Relaxed point defects in RbTe2Sc2Sb2Li3 (R3m)

Each is one defect in a periodic cell, named by the atoms that it adds and removes. Nearby atoms may have rearranged, and its site needn't be the most stable one. Unless it was free, the lattice is the bulk crystal's, which may come from another functional.

One Te vacancy (Li21Rb7Sb14Sc14Te13, charge +2), relaxed in r2SCAN+rVV10:
69
Lattice="-10.9435 3.791 0 -2.1887 11.3729 0 -2.1887 -1.2637 -15.2932" pbc="T T T"
Rb -8.754 2.527 -15.265
Rb -4.377 2.53 -15.265
Rb -10.945 6.322 -15.259
Rb -13.139 10.109 -15.266
Rb -13.088 2.551 -15.248
Rb -6.571 6.269 -15.239
Rb -8.792 10.143 -15.24
Te -6.566 8.846 -12.765
Te -6.565 1.268 -12.701
Te -8.764 5.05 -12.701
Te -13.137 5.055 -12.712
Te -4.375 5.052 -12.702
Te -10.946 8.846 -12.707
Te -13.126 12.632 -12.715
Sc -10.955 3.789 -11.168
Sc -6.563 3.797 -11.169
Sc -13.125 7.583 -11.163
Sc -8.754 7.588 -11.179
Sc -4.367 7.592 -11.18
Sc -10.94 11.373 -11.165
Sc -6.555 11.367 -11.177
Sb -8.766 2.528 -9.499
Sb -4.364 2.518 -9.497
Sb -10.951 6.321 -9.487
Sb -6.556 6.345 -9.512
Sb -13.126 10.131 -9.48
Sb -8.737 10.098 -9.49
Sb -4.379 10.11 -9.488
Li -6.569 1.264 -8.786
Li -8.745 5.061 -8.79
Li -4.378 5.053 -8.787
Li -2.19 1.261 -8.698
Li -10.944 8.849 -8.727
Li -6.559 8.844 -8.691
Li -13.133 12.649 -8.694
Li -10.957 3.808 -7.76
Li -6.563 3.789 -7.755
Li -4.354 7.598 -7.76
Li -6.563 11.35 -7.757
Li -2.189 3.815 -7.735
Li -8.776 7.576 -7.741
Li -10.924 11.363 -7.734
Li -8.813 2.538 -6.705
Li -4.356 2.471 -6.708
Li -10.971 6.319 -6.668
Li -6.528 6.374 -6.716
Li -13.124 10.132 -6.663
Li -8.735 10.089 -6.67
Li -4.373 10.114 -6.649
Sb -4.383 4.982 -5.923
Sb -8.698 5.094 -5.928
Sb -8.816 12.665 -5.924
Sb -2.192 1.212 -5.751
Sb -10.942 8.845 -5.847
Sb -6.517 8.878 -5.749
Sb -13.182 12.662 -5.745
Sc -10.709 3.935 -4.333
Sc -4.377 7.314 -4.33
Sc -6.804 11.51 -4.331
Sc -6.571 3.796 -4.208
Sc -2.163 3.764 -4.202
Sc -8.742 7.626 -4.197
Sc -10.983 11.362 -4.202
Te -4.37 2.495 -2.638
Te -10.944 6.295 -2.627
Te -6.538 6.339 -2.634
Te -2.218 6.338 -2.625
Te -8.725 10.133 -2.618
Te -10.98 13.918 -2.645

One Sb vacancy (Li21Rb7Sb13Sc14Te14, charge +3), loosely relaxed in r2SCAN+rVV10:
69
Lattice="-10.9435 3.791 0 -2.1887 11.3729 0 -2.1887 -1.2637 -15.2932" pbc="T T T"
Rb -8.825 2.62 -15.27
Rb -4.432 9.99 -15.283
Rb -13.026 10.127 -15.272
Rb -4.371 2.519 -15.169
Te -6.607 1.259 -12.687
Te -13.11 5.017 -12.701
Te -8.741 5.061 -12.667
Te -4.383 5.069 -12.688
Te -6.581 8.835 -12.659
Te -10.927 8.859 -12.682
Te -13.133 12.647 -12.663
Sc -6.561 3.778 -11.156
Sc -13.125 7.577 -11.193
Sc -8.777 7.571 -11.184
Sc -4.359 7.564 -11.186
Sc -6.572 11.398 -11.198
Sc -10.918 3.796 -11.148
Sc -10.958 11.386 -11.147
Sb -8.749 2.533 -9.493
Sb -4.368 2.536 -9.535
Sb -10.948 6.323 -9.519
Sb -13.127 10.093 -9.522
Sb -6.574 6.329 -9.393
Sb -8.739 10.115 -9.391
Sb -4.387 10.095 -9.399
Li -6.567 8.845 -9.129
Li -2.177 1.285 -8.771
Li -4.368 5.028 -8.759
Li -10.966 8.848 -8.754
Li -13.088 12.614 -8.758
Li -6.57 1.312 -8.744
Li -8.792 5.029 -8.734
Li -8.859 7.532 -7.912
Li -4.265 7.512 -7.906
Li -6.558 11.499 -7.918
Li -2.186 3.789 -7.768
Li -10.997 3.738 -7.715
Li -6.582 3.855 -7.688
Li -10.877 11.359 -7.696
Li -8.756 2.523 -6.684
Li -4.384 2.587 -6.732
Li -10.982 6.28 -6.718
Li -13.074 10.08 -6.717
Li -6.571 6.453 -6.474
Li -4.508 10.025 -6.463
Li -8.63 10.057 -6.48
Sb -2.253 1.256 -5.888
Sb -8.785 5.062 -5.871
Sb -4.355 5.103 -5.887
Sb -10.9 8.798 -5.874
Sb -13.138 12.597 -5.888
Sb -8.72 12.654 -5.887
Sc -10.975 3.721 -4.222
Sc -6.615 3.844 -4.213
Sc -2.182 3.781 -4.225
Sc -10.878 11.398 -4.211
Sc -9.097 7.374 -4.058
Sc -4.022 7.392 -4.059
Sc -6.58 11.785 -4.059
Te -6.559 6.471 -2.853
Te -4.512 10.045 -2.853
Te -8.625 10.055 -2.838
Te -10.947 13.909 -2.642
Te -4.393 2.729 -2.523
Te -11.113 6.186 -2.527
Te -2.008 6.238 -2.524
Rb -8.752 7.594 0
Rb -4.394 7.582 -0.019
Rb -6.553 11.373 -0.015

One Sb vacancy (Li21Rb7Sb13Sc14Te14, charge +1), relaxed in r2SCAN+rVV10:
69
Lattice="-10.9435 3.791 0 -2.1887 11.3729 0 -2.1887 -1.2637 -15.2932" pbc="T T T"
Rb -8.798 2.597 -15.288
Rb -4.377 2.529 -15.223
Te -6.583 1.26 -12.721
Te -13.124 5.021 -12.733
Te -8.758 5.065 -12.71
Te -4.387 5.072 -12.729
Te -10.925 8.845 -12.727
Te -6.578 8.839 -12.735
Te -13.136 12.628 -12.719
Sc -10.947 3.772 -11.167
Sc -6.57 3.806 -11.167
Sc -13.129 7.578 -11.202
Sc -8.737 7.595 -11.168
Sc -4.393 7.591 -11.166
Sc -10.93 11.371 -11.163
Sc -6.568 11.356 -11.173
Sb -8.755 2.53 -9.514
Sb -4.372 2.537 -9.534
Sb -10.951 6.32 -9.527
Sb -13.126 10.098 -9.532
Sb -6.579 6.35 -9.438
Sb -8.724 10.109 -9.44
Sb -4.393 10.089 -9.443
Li -2.189 1.268 -8.778
Li -4.378 5.048 -8.773
Li -10.951 8.847 -8.767
Li -6.57 1.312 -8.745
Li -8.792 5.031 -8.747
Li -6.565 8.85 -8.688
Li -13.091 12.607 -8.745
Li -2.193 3.793 -7.773
Li -8.837 7.536 -7.826
Li -4.285 7.52 -7.793
Li -6.577 11.486 -7.798
Li -11.055 3.709 -7.689
Li -6.58 3.938 -7.657
Li -10.803 11.304 -7.651
Li -8.756 2.515 -6.697
Li -4.397 2.588 -6.701
Li -10.971 6.283 -6.707
Li -13.079 10.093 -6.698
Li -6.575 6.694 -6.393
Li -8.421 9.919 -6.376
Li -4.71 9.921 -6.426
Sb -2.237 1.239 -5.908
Sb -8.739 5.067 -5.897
Sb -4.383 5.117 -5.908
Sb -10.894 8.83 -5.892
Sb -13.164 12.624 -5.901
Sb -8.732 12.606 -5.899
Sc -2.181 3.785 -4.262
Sc -10.97 3.745 -4.25
Sc -6.598 3.828 -4.241
Sc -10.897 11.385 -4.237
Sc -8.959 7.449 -4.136
Sc -4.161 7.478 -4.139
Sc -6.564 11.622 -4.136
Te -6.559 6.403 -2.776
Te -8.676 10.068 -2.776
Te -4.449 10.07 -2.753
Te -10.94 13.903 -2.662
Te -4.386 2.651 -2.607
Te -11.035 6.252 -2.607
Te -2.088 6.274 -2.61
Rb -8.754 7.585 -0.008
Rb -4.4 7.574 -0.01
Rb -2.219 11.291 -0.004
Rb -10.868 11.372 -0.001
Rb -6.567 11.384 -0.011

One Sb vacancy (Li21Rb7Sb13Sc14Te14, charge +2, atomic moments summing to 0.3 μB), loosely relaxed in r2SCAN+rVV10:
69
Lattice="-10.9435 3.791 0 -2.1887 11.3729 0 -2.1887 -1.2637 -15.2932" pbc="T T T"
Rb -8.811 2.606 -15.279
Rb -13.043 10.116 -15.286
Rb -4.373 2.525 -15.192
Te -6.591 1.255 -12.689
Te -13.122 5.012 -12.706
Te -8.751 5.069 -12.683
Te -4.393 5.078 -12.702
Te -6.579 8.834 -12.703
Te -10.918 8.854 -12.701
Te -13.135 12.632 -12.683
Sc -10.939 3.781 -11.162
Sc -6.567 3.797 -11.163
Sc -13.126 7.578 -11.205
Sc -8.744 7.592 -11.172
Sc -4.385 7.587 -11.171
Sc -10.941 11.376 -11.156
Sc -6.567 11.363 -11.18
Sb -8.754 2.532 -9.513
Sb -4.37 2.536 -9.54
Sb -10.949 6.321 -9.531
Sb -13.127 10.096 -9.534
Sb -6.577 6.346 -9.421
Sb -8.725 10.111 -9.423
Sb -4.391 10.089 -9.427
Li -6.571 1.316 -8.755
Li -2.183 1.274 -8.79
Li -8.794 5.029 -8.753
Li -4.375 5.039 -8.783
Li -10.957 8.848 -8.777
Li -6.565 8.848 -8.798
Li -13.086 12.608 -8.758
Li -8.859 7.527 -7.868
Li -6.571 11.507 -7.852
Li -2.19 3.792 -7.788
Li -4.264 7.507 -7.844
Li -11.038 3.716 -7.704
Li -6.58 3.918 -7.671
Li -10.82 11.318 -7.67
Li -8.756 2.518 -6.704
Li -4.392 2.594 -6.722
Li -10.981 6.278 -6.721
Li -13.07 10.086 -6.714
Li -6.572 6.605 -6.408
Li -8.495 9.972 -6.399
Li -4.631 9.959 -6.438
Sb -2.247 1.247 -5.906
Sb -8.764 5.065 -5.892
Sb -4.367 5.114 -5.906
Sb -10.896 8.812 -5.891
Sb -13.15 12.61 -5.901
Sb -8.726 12.632 -5.901
Sc -2.183 3.785 -4.253
Sc -10.976 3.728 -4.241
Sc -6.61 3.84 -4.231
Sc -10.884 11.391 -4.226
Sc -9.035 7.409 -4.101
Sc -4.088 7.434 -4.103
Sc -6.572 11.707 -4.102
Te -6.567 6.441 -2.804
Te -8.649 10.059 -2.795
Te -4.482 10.051 -2.781
Te -4.391 2.691 -2.567
Te -11.075 6.22 -2.559
Te -2.048 6.259 -2.567
Te -10.944 13.905 -2.647
Rb -8.753 7.589 -0.012
Rb -4.397 7.576 -0.02
Rb -2.229 11.273 -0.004
Rb -6.564 11.377 -0.018

One Rb vacancy (Li21Rb6Sb14Sc14Te14, charge -1), loosely relaxed in r2SCAN+rVV10:
69
Lattice="-10.9435 3.791 0 -2.1887 11.3729 0 -2.1887 -1.2637 -15.2932" pbc="T T T"
Te -10.94 8.851 -12.76
Te -6.585 1.268 -12.719
Te -13.142 5.006 -12.698
Te -4.379 5.028 -12.728
Te -8.744 5.066 -12.714
Te -6.528 8.866 -12.704
Te -13.182 12.643 -12.703
Sc -10.942 3.795 -11.174
Sc -6.566 3.792 -11.175
Sc -13.116 7.558 -11.187
Sc -8.736 7.6 -11.187
Sc -4.372 7.583 -11.172
Sc -10.966 11.379 -11.186
Sc -6.561 11.372 -11.173
Sb -8.749 2.53 -9.509
Sb -4.378 2.531 -9.512
Sb -10.935 6.327 -9.509
Sb -6.562 6.316 -9.512
Sb -13.131 10.104 -9.513
Sb -8.761 10.114 -9.514
Sb -4.378 10.112 -9.497
Li -6.565 1.262 -8.724
Li -2.187 1.267 -8.723
Li -8.756 5.054 -8.721
Li -4.377 5.053 -8.72
Li -10.944 8.848 -8.722
Li -6.572 8.843 -8.729
Li -13.13 12.634 -8.725
Li -10.946 3.79 -7.679
Li -6.567 3.789 -7.696
Li -2.187 3.791 -7.694
Li -8.756 7.58 -7.693
Li -4.378 7.583 -7.694
Li -10.943 11.373 -7.693
Li -6.562 11.372 -7.692
Li -8.753 2.527 -6.662
Li -4.377 2.527 -6.669
Li -10.943 6.32 -6.661
Li -6.564 6.314 -6.671
Li -13.131 10.107 -6.67
Li -8.754 10.109 -6.675
Li -4.378 10.108 -6.654
Sb -2.192 1.262 -5.883
Sb -8.755 5.054 -5.886
Sb -4.377 5.051 -5.881
Sb -10.943 8.848 -5.882
Sb -6.574 8.838 -5.888
Sb -13.132 12.63 -5.886
Sb -8.752 12.63 -5.886
Sc -10.943 3.792 -4.182
Sc -6.583 3.786 -4.221
Sc -2.184 3.782 -4.221
Sc -8.767 7.576 -4.215
Sc -4.379 7.586 -4.222
Sc -10.941 11.383 -4.214
Sc -6.565 11.363 -4.217
Te -10.948 6.312 -2.66
Te -4.365 10.111 -2.657
Te -4.39 2.535 -2.631
Te -6.55 6.331 -2.632
Te -2.184 6.299 -2.633
Te -8.752 10.109 -2.6
Te -10.953 13.907 -2.649
Rb -2.146 3.689 -0.011
Rb -6.674 3.805 -0.016
Rb -8.811 7.485 -0.013
Rb -4.316 7.672 -0.014
Rb -6.452 11.37 -0.012
Rb -10.995 11.477 -0.009

One Sc vacancy (Li21Rb7Sb14Sc13Te14, charge -3), relaxed in r2SCAN+rVV10:
69
Lattice="-10.9435 3.791 0 -2.1887 11.3729 0 -2.1887 -1.2637 -15.2932" pbc="T T T"
Rb -8.75 2.42 -15.26
Rb -13.042 2.588 -15.258
Rb -13.218 10.146 -15.255
Rb -4.378 2.526 -15.25
Rb -10.903 6.348 -15.191
Rb -6.621 6.34 -15.185
Rb -8.745 10.051 -15.19
Te -8.761 4.908 -12.751
Te -6.547 1.244 -12.717
Te -4.407 5.039 -12.717
Te -13.132 5.081 -12.717
Te -11.046 8.906 -12.747
Te -6.445 8.914 -12.746
Te -13.139 12.628 -12.679
Sc -10.901 3.835 -11.174
Sc -6.599 3.831 -11.162
Sc -13.078 7.597 -11.168
Sc -4.434 7.589 -11.17
Sc -10.92 11.312 -11.179
Sc -6.586 11.32 -11.163
Sb -8.764 2.527 -9.477
Sb -4.375 2.53 -9.496
Sb -11.012 6.282 -9.473
Sb -6.512 6.276 -9.476
Sb -13.12 10.119 -9.478
Sb -4.374 10.096 -9.471
Sb -8.749 10.193 -9.47
Li -8.765 5.087 -8.852
Li -10.905 8.827 -8.861
Li -6.604 8.819 -8.875
Li -2.233 1.235 -8.691
Li -6.569 1.317 -8.681
Li -4.339 5.034 -8.693
Li -13.134 12.633 -8.708
Li -8.75 7.577 -7.996
Li -10.947 3.821 -7.783
Li -6.57 3.84 -7.775
Li -2.146 3.768 -7.78
Li -4.415 7.57 -7.778
Li -6.607 11.345 -7.774
Li -10.91 11.356 -7.787
Li -8.753 2.522 -6.666
Li -4.377 2.526 -6.679
Li -10.938 6.317 -6.696
Li -6.572 6.32 -6.693
Li -13.135 10.109 -6.673
Li -8.758 10.1 -6.693
Li -4.376 10.112 -6.666
Sb -8.758 5.051 -5.856
Sb -10.95 8.84 -5.859
Sb -6.566 8.842 -5.858
Sb -2.197 1.258 -5.815
Sb -4.374 5.049 -5.82
Sb -13.136 12.632 -5.834
Sb -8.752 12.635 -5.815
Sc -10.945 3.801 -4.213
Sc -6.563 3.793 -4.209
Sc -2.187 3.791 -4.207
Sc -8.751 7.585 -4.231
Sc -4.392 7.583 -4.202
Sc -10.946 11.355 -4.216
Sc -6.565 11.359 -4.197
Te -4.361 2.512 -2.599
Te -10.923 6.343 -2.611
Te -6.572 6.317 -2.6
Te -2.204 6.321 -2.604
Te -8.759 10.109 -2.6
Te -4.362 10.112 -2.594
Te -10.945 13.899 -2.633

One Sc vacancy (Li21Rb7Sb14Sc13Te14, charge -2, atomic moments summing to 0.5 μB), loosely relaxed in r2SCAN+rVV10:
69
Lattice="-10.9435 3.791 0 -2.1887 11.3729 0 -2.1887 -1.2637 -15.2932" pbc="T T T"
Rb -8.759 2.421 -15.288
Rb -4.379 2.525 -15.271
Rb -13.062 2.574 -15.287
Rb -13.215 10.144 -15.291
Rb -6.628 6.341 -15.206
Rb -10.903 6.35 -15.209
Rb -8.754 10.043 -15.211
Te -6.546 1.245 -12.707
Te -8.764 4.916 -12.732
Te -4.405 5.036 -12.703
Te -13.139 5.082 -12.699
Te -11.046 8.901 -12.734
Te -6.484 8.891 -12.72
Te -13.137 12.624 -12.679
Sc -10.913 3.831 -11.183
Sc -6.609 3.815 -11.193
Sc -13.083 7.595 -11.186
Sc -4.424 7.604 -11.203
Sc -10.927 11.317 -11.201
Sc -6.576 11.32 -11.189
Sb -8.747 2.515 -9.487
Sb -4.37 2.548 -9.504
Sb -10.997 6.283 -9.486
Sb -6.507 6.274 -9.501
Sb -13.122 10.118 -9.481
Sb -4.363 10.102 -9.476
Sb -8.738 10.187 -9.485
Li -10.895 8.828 -8.853
Li -8.749 5.077 -8.833
Li -6.578 8.822 -8.836
Li -2.215 1.24 -8.674
Li -6.542 1.317 -8.663
Li -4.321 5.044 -8.665
Li -13.117 12.636 -8.687
Li -8.755 7.574 -7.947
Li -10.943 3.82 -7.755
Li -2.141 3.77 -7.754
Li -4.411 7.578 -7.753
Li -10.911 11.351 -7.761
Li -6.573 3.835 -7.746
Li -6.599 11.342 -7.743
Li -8.756 2.518 -6.665
Li -4.38 2.529 -6.676
Li -10.945 6.315 -6.692
Li -6.578 6.322 -6.694
Li -13.143 10.11 -6.669
Li -8.761 10.101 -6.689
Li -4.375 10.113 -6.661
Sb -8.762 5.049 -5.871
Sb -10.955 8.841 -5.874
Sb -6.569 8.842 -5.871
Sb -2.202 1.26 -5.825
Sb -4.383 5.053 -5.833
Sb -13.138 12.632 -5.842
Sb -8.755 12.637 -5.826
Sc -10.947 3.801 -4.204
Sc -6.571 3.795 -4.197
Sc -2.184 3.792 -4.198
Sc -8.753 7.587 -4.226
Sc -4.393 7.591 -4.194
Sc -10.947 11.358 -4.208
Sc -6.567 11.364 -4.191
Te -4.364 2.519 -2.611
Te -10.926 6.34 -2.617
Te -6.576 6.322 -2.61
Te -2.21 6.316 -2.617
Te -8.757 10.105 -2.608
Te -4.372 10.113 -2.597
Te -10.949 13.903 -2.64

One interstitial Te atom (Li21Rb7Sb14Sc14Te15, charge -2), relaxed in r2SCAN+rVV10:
71
Lattice="-10.9435 3.791 0 -2.1887 11.3729 0 -2.1887 -1.2637 -15.2932" pbc="T T T"
Rb -13.009 2.608 -15.287
Rb -13.301 10.156 -15.291
Rb -6.503 6.236 -15.227
Rb -11.064 6.272 -15.234
Rb -8.76 10.2 -15.235
Te -8.781 5.019 -12.762
Te -10.979 8.844 -12.765
Te -6.569 8.835 -12.763
Te -6.577 1.271 -12.721
Te -13.194 5.047 -12.722
Te -4.381 5.017 -12.718
Te -13.156 12.615 -12.729
Sc -10.97 3.784 -11.173
Sc -6.579 3.789 -11.156
Sc -8.77 7.566 -11.186
Sc -4.396 7.57 -11.158
Sc -10.964 11.349 -11.165
Sc -13.143 7.572 -11.148
Sc -6.595 11.355 -11.15
Sb -8.779 2.516 -9.552
Sb -4.399 2.523 -9.52
Sb -10.961 6.299 -9.541
Sb -6.568 6.319 -9.529
Sb -13.142 10.097 -9.526
Sb -8.783 10.073 -9.532
Sb -4.411 10.111 -9.533
Li -6.591 1.238 -8.757
Li -8.763 5.048 -8.757
Li -13.169 12.63 -8.75
Li -2.224 1.258 -8.683
Li -4.382 5.051 -8.685
Li -10.965 8.806 -8.683
Li -6.589 8.836 -8.7
Li -10.961 3.795 -7.679
Li -6.576 3.776 -7.671
Li -10.975 11.343 -7.682
Li -2.212 3.776 -7.587
Li -8.75 7.532 -7.557
Li -4.392 7.598 -7.572
Li -6.632 11.355 -7.568
Li -8.778 2.514 -6.709
Li -10.946 6.304 -6.653
Li -4.432 10.16 -6.668
Li -4.407 2.488 -6.648
Li -6.514 6.308 -6.619
Li -8.807 10.031 -6.648
Li -13.162 10.112 -6.647
Sb -8.691 5.073 -5.984
Sb -8.805 12.526 -5.98
Sb -13.232 12.685 -5.977
Sb -2.2 1.267 -5.883
Sb -4.381 5.013 -5.883
Sb -10.989 8.822 -5.88
Sb -6.581 8.837 -5.902
Sc -6.547 3.537 -4.367
Sc -10.768 3.912 -4.357
Sc -11.193 11.454 -4.362
Sc -2.207 3.768 -4.253
Sc -8.589 7.714 -3.937
Sc -4.599 7.666 -3.94
Sc -6.562 11.134 -3.933
Te -4.343 2.434 -2.664
Te -6.64 5.746 -2.71
Te -2.322 6.306 -2.663
Te -10.901 6.406 -2.658
Te -9.237 10.414 -2.706
Te -3.925 10.387 -2.692
Te -10.959 13.883 -2.712
Te -6.581 8.825 -2.128
Rb -2.215 3.781 -0.051
Rb -6.573 3.623 -0.003

One interstitial Sb atom (Li21Rb7Sb15Sc14Te14, charge +1), loosely relaxed in r2SCAN+rVV10:
71
Lattice="-10.9435 3.791 0 -2.1887 11.3729 0 -2.1887 -1.2637 -15.2932" pbc="T T T"
Rb -4.418 2.463 -15.272
Rb -10.992 6.442 -15.278
Rb -13.189 10.144 -15.252
Rb -8.842 10.109 -15.289
Rb -8.767 2.373 -15.196
Rb -12.93 2.624 -15.226
Rb -6.496 6.262 -15.232
Te -6.56 8.85 -12.757
Te -6.559 1.23 -12.688
Te -4.374 5.029 -12.712
Te -13.126 5.057 -12.703
Te -8.759 5.052 -12.74
Te -10.941 8.863 -12.697
Te -13.129 12.619 -12.661
Sc -10.931 3.806 -11.173
Sc -6.563 3.783 -11.18
Sc -13.117 7.575 -11.171
Sc -8.74 7.581 -11.192
Sc -4.395 7.576 -11.184
Sc -6.548 11.36 -11.174
Sc -10.931 11.364 -11.146
Sb -8.74 2.54 -9.537
Sb -4.371 2.52 -9.538
Sb -10.937 6.32 -9.528
Sb -6.563 6.339 -9.486
Sb -13.132 10.108 -9.542
Sb -4.389 10.099 -9.477
Sb -8.718 10.082 -9.448
Li -6.565 1.27 -8.775
Li -4.369 5.041 -8.793
Li -8.757 5.052 -8.762
Li -10.96 8.846 -8.75
Li -13.107 12.636 -8.801
Li -2.188 1.266 -8.745
Li -6.552 8.834 -8.741
Li -8.825 7.538 -7.757
Li -4.329 7.573 -7.789
Li -10.952 3.796 -7.746
Li -6.557 3.814 -7.743
Li -2.201 3.768 -7.73
Li -10.912 11.374 -7.717
Li -6.572 11.419 -7.742
Li -13.123 10.095 -6.782
Li -4.397 2.498 -6.732
Li -8.735 2.574 -6.738
Li -10.978 6.312 -6.702
Li -6.552 6.364 -6.626
Li -8.733 10.063 -6.575
Li -4.397 10.111 -6.622
Sb -4.395 4.985 -5.966
Sb -13.095 12.676 -5.983
Sb -2.222 1.276 -5.907
Sb -8.76 5.099 -5.942
Sb -10.983 8.836 -5.921
Sb -8.781 12.62 -5.941
Sb -6.516 8.839 -5.607
Sc -3.974 7.33 -4.442
Sc -6.66 3.701 -4.28
Sc -2.212 3.782 -4.261
Sc -10.872 3.894 -4.29
Sc -11.006 11.408 -4.278
Sc -8.939 7.582 -4.181
Sc -6.637 11.57 -4.155
Sb -5.9 8.487 -2.767
Te -4.465 2.662 -2.65
Te -8.951 10.26 -2.657
Te -11.037 13.848 -2.678
Te -2.159 6.269 -2.594
Te -11.039 6.414 -2.638
Te -7.155 5.843 -2.476
Te -4.223 10.863 -2.48

One interstitial Sb atom (Li21Rb7Sb15Sc14Te14, charge +3), loosely relaxed in r2SCAN+rVV10:
71
Lattice="-10.9435 3.791 0 -2.1887 11.3729 0 -2.1887 -1.2637 -15.2932" pbc="T T T"
Rb -6.569 6.468 -15.285
Rb -8.829 2.488 -15.188
Rb -4.355 2.488 -15.183
Rb -13.067 2.598 -15.213
Rb -11.027 6.446 -15.202
Rb -13.065 10.171 -15.198
Rb -8.818 10.201 -15.211
Te -6.592 1.311 -12.687
Te -13.135 5.099 -12.701
Te -8.754 5.103 -12.746
Te -4.4 5.104 -12.745
Te -10.944 8.901 -12.678
Te -6.575 8.906 -12.734
Te -13.147 12.661 -12.681
Sc -4.378 0.049 -11.195
Sc -10.939 3.843 -11.2
Sc -6.567 3.853 -11.202
Sc -13.153 7.639 -11.193
Sc -8.741 7.619 -11.205
Sc -4.397 7.616 -11.202
Sc -10.954 11.418 -11.172
Sb -8.78 2.57 -9.496
Sb -4.386 2.585 -9.522
Sb -10.945 6.367 -9.539
Sb -6.563 6.363 -9.499
Sb -13.152 10.15 -9.491
Sb -8.733 10.145 -9.498
Sb -4.385 10.161 -9.543
Li -6.576 1.313 -8.816
Li -2.195 1.314 -8.808
Li -8.763 5.1 -8.798
Li -10.95 8.89 -8.817
Li -6.548 8.885 -8.763
Li -13.169 12.68 -8.781
Li -4.385 5.089 -8.737
Li -8.789 7.606 -7.85
Li -4.376 7.621 -7.856
Li -6.572 3.841 -7.812
Li -2.176 3.823 -7.809
Li -10.959 3.872 -7.827
Li -10.951 11.401 -7.833
Li -6.564 11.445 -7.838
Li -10.959 6.367 -6.763
Li -4.376 10.176 -6.799
Li -4.379 2.543 -6.746
Li -8.735 2.639 -6.745
Li -6.571 6.39 -6.688
Li -13.154 10.155 -6.678
Li -8.792 10.191 -6.747
Sb -2.19 1.289 -5.928
Sb -4.406 5.031 -5.862
Sb -8.779 5.147 -5.918
Sb -10.921 8.898 -5.935
Sb -6.608 8.945 -5.874
Sb -13.089 12.721 -5.884
Sb -8.776 12.682 -5.93
Sc -6.871 3.708 -4.287
Sc -1.957 3.697 -4.328
Sb -4.386 8.171 -4.302
Sc -6.631 11.501 -4.271
Sc -10.919 3.916 -4.249
Sc -8.867 7.651 -4.218
Sc -10.824 11.409 -4.215
Sc -4.394 5.467 -3.126
Te -4.383 2.681 -2.635
Te -10.932 6.341 -2.599
Te -8.681 10.173 -2.646
Te -4.399 10.461 -2.554
Te -11.046 13.869 -2.617
Te -6.941 6.21 -2.483
Te -1.828 6.203 -2.501

One interstitial Sb atom (Li21Rb7Sb15Sc14Te14, charge -1), loosely relaxed in r2SCAN+rVV10:
71
Lattice="-10.9435 3.791 0 -2.1887 11.3729 0 -2.1887 -1.2637 -15.2932" pbc="T T T"
Rb -8.763 2.469 -15.289
Rb -8.933 10.178 -15.221
Rb -12.778 2.641 -15.123
Rb -6.448 6.014 -15.104
Te -6.551 8.83 -12.775
Te -6.568 1.262 -12.703
Te -8.787 5.002 -12.707
Te -4.332 4.973 -12.665
Te -13.113 5.078 -12.697
Te -10.984 8.83 -12.695
Te -13.088 12.57 -12.672
Sc -8.752 7.574 -11.188
Sc -4.385 7.558 -11.164
Sc -6.559 11.352 -11.168
Sc -10.949 3.768 -11.134
Sc -6.57 3.759 -11.142
Sc -13.123 7.56 -11.106
Sc -10.927 11.341 -11.127
Sb -8.767 2.498 -9.485
Sb -4.394 2.493 -9.492
Sb -10.943 6.303 -9.505
Sb -6.576 6.303 -9.541
Sb -13.146 10.116 -9.48
Sb -8.759 10.083 -9.525
Sb -4.383 10.094 -9.512
Li -8.759 5.033 -8.753
Li -6.581 8.828 -8.752
Li -6.58 1.222 -8.696
Li -2.204 1.247 -8.694
Li -4.396 5.034 -8.747
Li -10.966 8.83 -8.716
Li -13.154 12.636 -8.651
Li -6.584 3.737 -7.682
Li -10.965 3.809 -7.656
Li -8.769 7.566 -7.712
Li -4.413 7.585 -7.681
Li -2.231 3.773 -7.641
Li -10.956 11.338 -7.646
Li -6.593 11.331 -7.616
Li -10.974 6.328 -6.667
Li -6.572 6.303 -6.706
Li -8.785 10.07 -6.665
Li -4.408 10.119 -6.656
Li -4.42 2.445 -6.626
Li -8.806 2.497 -6.639
Li -13.183 10.125 -6.646
Sb -8.766 5.071 -5.958
Sb -6.584 8.822 -5.952
Sb -2.2 1.251 -5.878
Sb -4.421 4.975 -5.943
Sb -10.996 8.848 -5.916
Sb -8.807 12.569 -5.885
Sb -13.24 12.664 -5.797
Sc -6.642 3.694 -4.297
Sc -8.745 7.638 -4.287
Sc -2.234 3.796 -4.242
Sc -10.854 3.933 -4.238
Sc -4.461 7.392 -4.249
Sc -11.044 11.394 -4.243
Sc -6.505 11.238 -4.026
Te -4.49 2.612 -2.687
Te -6.747 6.093 -2.695
Te -10.843 6.529 -2.685
Te -8.978 10.187 -2.676
Te -2.255 6.276 -2.646
Te -10.994 13.878 -2.642
Sb -5.609 9.06 -2.259
Te -4.099 11.395 -2.232
Rb -2.178 3.628 -0.049
Rb -8.63 7.689 -0.036
Rb -11.033 11.347 -0.005
